Relaxed surfaces of WAs2 (C2/m)

Miller indices refer to the conventional cell with roughly a = 9.1 Å, b = 3.3 Å, c = 7.7 Å, beta = 119.4°. A slab's termination, or an adsorbate's site, needn't be the most stable one. Unless it was free, the lattice is the bulk crystal's, which may come from another functional.

A (20-1) slab with NH3 added as an adsorbate (As16H3NW8), relaxed in RPBE with the first 12 atoms held:
28
Lattice="6.745 0 0 1.6862 6.8413 0 0 0 22.0729" pbc="T T F"
As 3.373 0.959 6.04
As 6.745 0.959 6.04
As 1.686 4.133 6.256
As 5.059 4.133 6.256
W 3.373 5.999 7.15
W 6.745 5.999 7.15
W 1.686 1.923 7.962
W 5.059 1.923 7.962
As 3.373 3.831 8.556
As 6.745 3.831 8.556
As 1.686 6.801 8.93
As 5.058 6.801 8.93
As 1.685 1.688 10.677
As 5.062 1.689 10.673
As 3.381 4.595 11.042
As 6.732 4.625 10.993
W 1.677 6.535 11.563
W 5.067 6.564 11.588
W 6.746 2.483 12.44
W 3.372 2.476 12.594
As 1.62 4.424 13.299
As 5.128 4.434 13.303
As 1.628 0.54 13.489
As 5.116 0.562 13.493
N 3.39 2.549 14.961
H 4.307 2.843 15.312
H 2.697 3.222 15.309
H 3.174 1.631 15.363

A (20-1) slab with NH3 added as an adsorbate (As16H3NW8), relaxed in RPBE with the first 12 atoms held:
28
Lattice="6.745 0 0 1.6862 6.8413 0 0 0 22.0729" pbc="T T F"
As 3.373 0.959 6.04
As 6.745 0.959 6.04
As 1.686 4.133 6.256
As 5.059 4.133 6.256
W 3.373 5.999 7.15
W 6.745 5.999 7.15
W 1.686 1.923 7.962
W 5.059 1.923 7.962
As 3.373 3.831 8.556
As 6.745 3.831 8.556
As 1.686 6.801 8.93
As 5.058 6.801 8.93
As 1.685 1.678 10.642
As 5.058 1.678 10.642
As 3.367 4.647 11.017
As 6.741 4.647 11.017
W 1.685 6.556 11.611
W 5.057 6.555 11.611
W 3.37 2.479 12.423
W 6.743 2.479 12.422
As 1.685 4.345 13.312
As 5.059 4.346 13.315
As 1.684 0.678 13.532
As 5.055 0.678 13.532
H 7.497 6.183 17.002
H 2.376 6.117 17.103
N 1.521 5.645 17.411
H 1.465 5.807 18.42
